Relaxed structures: I-4 InPS4(100) on F-43m InP(100)

2 cells of InPS4(100) on 6 of InP(100), with [010] along [001]; the film is strained by +4.4% and −2.5% in the plane and +0.5% along its normal. The learned potential PET-MAD placed the film on the substrate, for up to three pairs of terminations. DFT then relaxed up to 6 Å on each side of the interface, with the rest of the substrate held and the rest of the film rigid, and the same atoms of each slab alone.

The interface (62 In, 62 P and 56 S atoms), relaxed in r2SCAN+rVV10:
180
Lattice="4.162 4.162 0 -12.4861 12.4861 0 0 0 57.6" pbc="T T F"
P 0.004 6.188 6.824
P -4.158 10.35 6.824
P -8.32 14.512 6.824
In -1.606 6.25 8.646
In -5.768 10.412 8.646
In -9.93 14.574 8.646
In 1.602 6.253 8.656
In -2.56 10.415 8.656
In -6.722 14.577 8.656
P -2.086 4.17 10.057
P 2.081 4.167 10.054
P -6.248 8.332 10.057
P -2.081 8.329 10.054
P -10.41 12.494 10.057
P -6.243 12.491 10.054
In -0.002 4.137 11.548
In -4.164 8.3 11.548
In -8.326 12.461 11.548
In -0.003 0.025 11.553
In -4.165 4.187 11.553
In -8.328 8.349 11.553
P 0 2.081 13.017
P -4.162 6.243 13.017
P 0 6.243 13.017
P -8.324 10.405 13.017
P -4.162 10.405 13.017
P -8.324 14.567 13.017
In -2.081 2.081 14.489
In 2.081 2.081 14.489
In -6.243 6.243 14.489
In -2.081 6.243 14.489
In -10.405 10.405 14.489
In -6.243 10.405 14.489
P -2.081 4.162 15.96
P 2.081 4.162 15.96
P -6.243 8.324 15.96
P -2.081 8.324 15.96
P -10.405 12.486 15.96
P -6.243 12.486 15.96
In 0 0 17.431
In -4.162 4.162 17.431
In 0 4.162 17.431
In -8.324 8.324 17.431
In -4.162 8.324 17.431
In -8.324 12.486 17.431
P 0 2.081 18.903
P -4.162 6.243 18.903
P 0 6.243 18.903
P -8.324 10.405 18.903
P -4.162 10.405 18.903
P -8.324 14.567 18.903
In -2.081 2.081 20.375
In 2.081 2.081 20.375
In -6.243 6.243 20.375
In -2.081 6.243 20.375
In -10.405 10.405 20.375
In -6.243 10.405 20.375
P -2.081 4.162 21.846
P 2.081 4.162 21.846
P -6.243 8.324 21.846
P -2.081 8.324 21.846
P -10.405 12.486 21.846
P -6.243 12.486 21.846
In 0 0 23.318
In -4.162 4.162 23.318
In 0 4.162 23.318
In -8.324 8.324 23.318
In -4.162 8.324 23.318
In -8.324 12.486 23.318
P 0 2.081 24.789
P -4.162 6.243 24.789
P 0 6.243 24.789
P -8.324 10.405 24.789
P -4.162 10.405 24.789
P -8.324 14.567 24.789
In 2.075 2.113 26.205
In 2.077 6.156 26.239
In -2.069 6.186 26.264
In -6.276 6.309 26.308
In -10.392 10.41 26.261
In -6.233 10.471 26.296
P -10.489 12.536 27.605
P 2.254 4.142 27.739
P -2.068 4.068 27.768
P -2.049 8.281 27.782
P -6.264 12.529 27.795
P -6.319 8.414 27.856
In 0.146 3.46 28.842
In -4.176 7.804 29.067
In -8.47 13.016 29.146
In 0.045 8.247 29.27
In -8.127 15.852 29.322
In -8.486 8.958 29.384
P -9.518 11.074 30.423
P 0.509 1.572 30.457
P -4.417 6.023 30.844
S -0.043 5.951 30.842
S -7.278 7.626 31.213
S -6.31 11.829 31.457
S -0.785 2.538 31.817
In -2.391 5.63 32.24
P 1.462 6.136 32.39
In -8.447 11.105 32.645
P -4.622 11.771 32.597
S 1.329 4.347 33.351
S -3.062 3.531 33.622
S -4.761 9.988 33.599
S -11.509 12.863 33.913
S -8.582 9.056 34.041
S -5.255 6.735 34.104
S -8.264 13.088 34.193
S -1.971 7.017 34.287
In 3.05 4.238 35.237
P -9.974 13.005 35.284
P -3.687 6.768 35.408
In -3.131 10.296 35.432
S -3.894 5.034 36.48
S -10.201 11.366 36.497
S -10.043 14.657 36.509
S -0.054 5.658 36.847
S -3.599 8.265 36.803
S -6.305 11.905 36.852
S -0.955 1.758 37.086
S -7.198 8.001 37.086
In -2.109 5.158 38.198
P 1.498 5.716 38.189
In -8.352 11.401 38.198
P -4.745 11.959 38.189
S 1.317 3.999 39.286
S -4.926 10.242 39.286
S -2.634 3.103 39.529
S -8.877 9.346 39.529
S -5.266 6.722 39.694
S -11.509 12.965 39.694
S -1.996 6.96 39.92
S -8.239 13.203 39.92
In 3.094 4.117 41.032
P -3.704 6.757 41.023
In -3.149 10.36 41.032
P -9.947 13 41.023
S -3.885 5.04 42.12
S -10.128 11.283 42.12
S -3.674 8.306 42.363
S -9.917 14.549 42.363
S -0.063 5.681 42.528
S -6.306 11.924 42.528
S -0.955 1.758 42.754
S -7.198 8.001 42.754
In -2.109 5.158 43.866
P 1.498 5.716 43.857
In -8.352 11.401 43.866
P -4.745 11.959 43.857
S 1.317 3.999 44.954
S -4.926 10.242 44.954
S -2.634 3.103 45.197
S -8.877 9.346 45.197
S -5.266 6.722 45.362
S -11.509 12.965 45.362
S -2.033 6.999 45.53
S -8.276 13.242 45.53
In 3.112 4.081 46.671
P -3.69 6.732 46.699
In -3.131 10.324 46.671
P -9.933 12.975 46.699
S -3.82 5.033 47.79
S -10.063 11.276 47.79
S -0.165 5.978 47.972
S -3.699 8.306 48.024
S -6.408 12.221 47.972
S -9.942 14.55 48.024
S -1.096 1.604 48.598
S -7.339 7.847 48.598
In -1.58 4.261 48.975
In -7.823 10.505 48.975
P 1.166 5.681 49.519
P -5.077 11.924 49.519
S 0.696 4.034 50.506
S -5.548 10.277 50.506
S -2.917 3.147 50.758
S -9.161 9.39 50.758

The strained slab of I-4 InPS4(100) alone (14 In, 14 P and 56 S atoms), relaxed in r2SCAN+rVV10:
84
Lattice="4.162 4.162 0 -12.4861 12.4861 0 0 0 33.6" pbc="T T F"
S -0.102 5.991 7.06
S -6.343 12.235 7.06
S -0.999 2.392 7.286
S -7.24 8.636 7.287
P 1.528 6.055 8.294
P -4.713 12.299 8.294
In -1.211 4.617 8.818
In -7.453 10.861 8.818
S 1.442 4.132 9.194
S -4.799 10.375 9.193
S -5.262 6.663 9.763
S -11.505 12.906 9.763
S -2.889 3.189 9.88
S -9.13 9.433 9.88
S -1.984 6.848 10.013
S -8.228 13.09 10.014
In 3.112 4.115 11.132
P -3.69 6.711 11.096
In -3.13 10.358 11.132
P -9.934 12.953 11.097
S -3.963 5.073 12.308
S -10.206 11.315 12.309
S -3.734 8.313 12.402
S -9.977 14.556 12.402
S -0.086 5.649 12.655
S -6.329 11.893 12.655
S -0.975 1.735 12.885
S -7.218 7.978 12.885
In -2.129 5.135 13.997
P 1.478 5.693 13.989
In -8.372 11.378 13.997
P -4.765 11.936 13.989
S 1.297 3.976 15.086
S -4.946 10.219 15.086
S -2.654 3.08 15.329
S -8.897 9.323 15.329
S -5.286 6.699 15.494
S -11.529 12.942 15.494
S -2.016 6.937 15.719
S -8.259 13.18 15.719
In 3.074 4.094 16.831
P -3.725 6.734 16.823
In -3.17 10.337 16.831
P -9.968 12.977 16.823
S -3.906 5.017 17.919
S -10.149 11.26 17.919
S -3.695 8.283 18.163
S -9.938 14.526 18.163
S -0.084 5.658 18.328
S -6.327 11.901 18.328
S -0.975 1.735 18.553
S -7.218 7.978 18.553
In -2.129 5.135 19.665
P 1.478 5.693 19.656
In -8.372 11.378 19.665
P -4.765 11.936 19.656
S 1.297 3.976 20.753
S -4.946 10.219 20.753
S -2.654 3.08 20.997
S -8.897 9.323 20.997
S -5.286 6.699 21.162
S -11.529 12.942 21.162
S -2.053 6.976 21.33
S -8.296 13.219 21.33
In 3.092 4.058 22.471
P -3.71 6.709 22.499
In -3.151 10.302 22.471
P -9.953 12.952 22.499
S -3.841 5.01 23.589
S -10.084 11.253 23.589
S -0.185 5.955 23.771
S -3.72 8.284 23.824
S -6.428 12.198 23.771
S -9.963 14.527 23.824
S -1.116 1.581 24.397
S -7.359 7.824 24.397
In -1.601 4.239 24.775
In -7.844 10.482 24.775
P 1.145 5.658 25.319
P -5.098 11.901 25.319
S 0.675 4.011 26.305
S -5.568 10.254 26.305
S -2.938 3.124 26.557
S -9.181 9.367 26.557

The interface (62 In, 62 P and 56 S atoms), relaxed in r2SCAN+rVV10:
180
Lattice="4.162 4.162 0 -12.4861 12.4861 0 0 0 57.6" pbc="T T F"
In -0.001 0.005 7.205
In -4.163 4.167 7.205
In -8.325 8.329 7.205
P 0.001 2.387 7.413
P 0.001 5.946 7.41
P -4.161 6.549 7.413
P -4.161 10.108 7.41
P -8.323 10.711 7.413
P -8.323 14.27 7.41
In 2.082 2.08 8.965
In -2.08 6.242 8.965
In 2.078 6.243 8.966
In -6.242 10.404 8.965
In -2.084 10.405 8.966
In -6.246 14.567 8.966
P -2.088 4.161 10.454
P 2.088 4.16 10.454
P -6.25 8.323 10.454
P -2.074 8.322 10.454
P -10.412 12.485 10.454
P -6.236 12.485 10.454
In 0 0 11.917
In -4.162 4.162 11.917
In 0 4.162 11.917
In -8.324 8.324 11.917
In -4.162 8.324 11.917
In -8.324 12.486 11.917
P 0 2.081 13.389
P -4.162 6.243 13.389
P 0 6.243 13.389
P -8.324 10.405 13.389
P -4.162 10.405 13.389
P -8.324 14.567 13.389
In -2.081 2.081 14.86
In 2.081 2.081 14.86
In -6.243 6.243 14.86
In -2.081 6.243 14.86
In -10.405 10.405 14.86
In -6.243 10.405 14.86
P -2.081 4.162 16.332
P 2.081 4.162 16.332
P -6.243 8.324 16.332
P -2.081 8.324 16.332
P -10.405 12.486 16.332
P -6.243 12.486 16.332
In 0 0 17.803
In -4.162 4.162 17.803
In 0 4.162 17.803
In -8.324 8.324 17.803
In -4.162 8.324 17.803
In -8.324 12.486 17.803
P 0 2.081 19.275
P -4.162 6.243 19.275
P 0 6.243 19.275
P -8.324 10.405 19.275
P -4.162 10.405 19.275
P -8.324 14.567 19.275
In -2.081 2.081 20.746
In 2.081 2.081 20.746
In -6.243 6.243 20.746
In -2.081 6.243 20.746
In -10.405 10.405 20.746
In -6.243 10.405 20.746
P -2.081 4.162 22.218
P 2.081 4.162 22.218
P -6.243 8.324 22.218
P -2.081 8.324 22.218
P -10.405 12.486 22.218
P -6.243 12.486 22.218
In 0 0 23.689
In -4.162 4.162 23.689
In 0 4.162 23.689
In -8.324 8.324 23.689
In -4.162 8.324 23.689
In -8.324 12.486 23.689
P 0 2.084 25.149
P 0.036 6.243 25.166
P -4.128 6.256 25.16
P -8.349 10.401 25.152
P -4.157 10.399 25.161
P -8.373 14.555 25.154
In -6.216 6.277 26.626
In -6.266 10.388 26.62
In -6.29 14.545 26.619
In -2.037 2.079 26.674
In 2.039 2.103 26.678
In -2.038 6.249 26.652
P -2.337 4.164 28.19
P 2.379 4.155 28.246
P -6.521 8.328 28.229
P -1.755 8.381 28.188
P -10.758 12.447 28.162
P -5.991 12.443 28.164
In -4.138 8.386 28.437
In -8.374 12.456 28.48
In 0.016 4.345 28.716
S -3.064 6.338 30.793
S 0.317 6.445 30.793
S -9.046 13.469 31.113
S -5.782 13.923 31.243
P -1.297 6.388 31.883
P -7.373 13.345 32.311
In -10.224 11.885 32.705
In -4.169 5.495 32.795
S -7.484 11.339 32.967
S -1.598 4.674 33.112
S -1.437 7.833 33.417
S 2.268 5.322 33.618
S -3.884 11.596 33.584
S 1.356 1.521 33.891
S -4.762 7.673 33.9
S -7.576 14.5 33.975
In 0.198 4.885 34.946
P -6.511 7.494 34.941
P -0.349 1.282 34.983
In -5.933 11.157 34.956
S -2.569 9.965 36.078
S 3.577 3.804 36.2
S -6.56 9.102 36.23
S -0.41 2.876 36.285
S -2.915 6.43 36.5
S -9.159 12.655 36.496
S 0.357 6.664 36.728
S -5.886 12.907 36.728
In -4.959 5.902 37.84
P -1.352 6.461 37.832
In -11.202 12.145 37.84
P -7.595 12.704 37.832
S -1.533 4.744 38.929
S -7.776 10.987 38.929
S -1.322 8.01 39.172
S -7.565 14.253 39.172
S 2.289 5.385 39.337
S -3.954 11.628 39.337
S 1.397 1.462 39.562
S -4.846 7.705 39.562
P -0.311 1.258 40.666
In 0.244 4.862 40.674
P -6.554 7.501 40.666
In -5.999 11.105 40.674
S 3.67 3.703 41.763
S -2.573 9.946 41.763
S -0.281 2.807 42.006
S -6.524 9.05 42.006
S -2.913 6.426 42.171
S -9.156 12.669 42.171
S 0.357 6.664 42.396
S -5.886 12.907 42.396
In -4.959 5.902 43.508
P -1.352 6.461 43.499
In -11.202 12.145 43.508
P -7.595 12.704 43.499
S -1.533 4.744 44.596
S -7.776 10.987 44.596
S -1.322 8.01 44.84
S -7.565 14.253 44.84
S 2.289 5.385 45.005
S -3.954 11.628 45.005
S 1.36 1.5 45.173
S -4.883 7.743 45.173
P -0.297 1.234 46.342
In 0.262 4.826 46.314
P -6.54 7.477 46.342
In -5.981 11.069 46.314
S -2.508 9.94 47.432
S -8.751 16.183 47.432
S -3.015 6.723 47.614
S -9.258 12.966 47.614
S -0.306 2.808 47.667
S -6.549 9.051 47.667
S 0.216 6.511 48.24
S -6.027 12.754 48.24
In -4.43 5.006 48.618
In -10.673 11.249 48.618
P -1.684 6.426 49.162
P -7.927 12.669 49.162
S -2.154 4.779 50.148
S -8.398 11.022 50.148
S -1.606 8.053 50.401
S -7.849 14.296 50.401
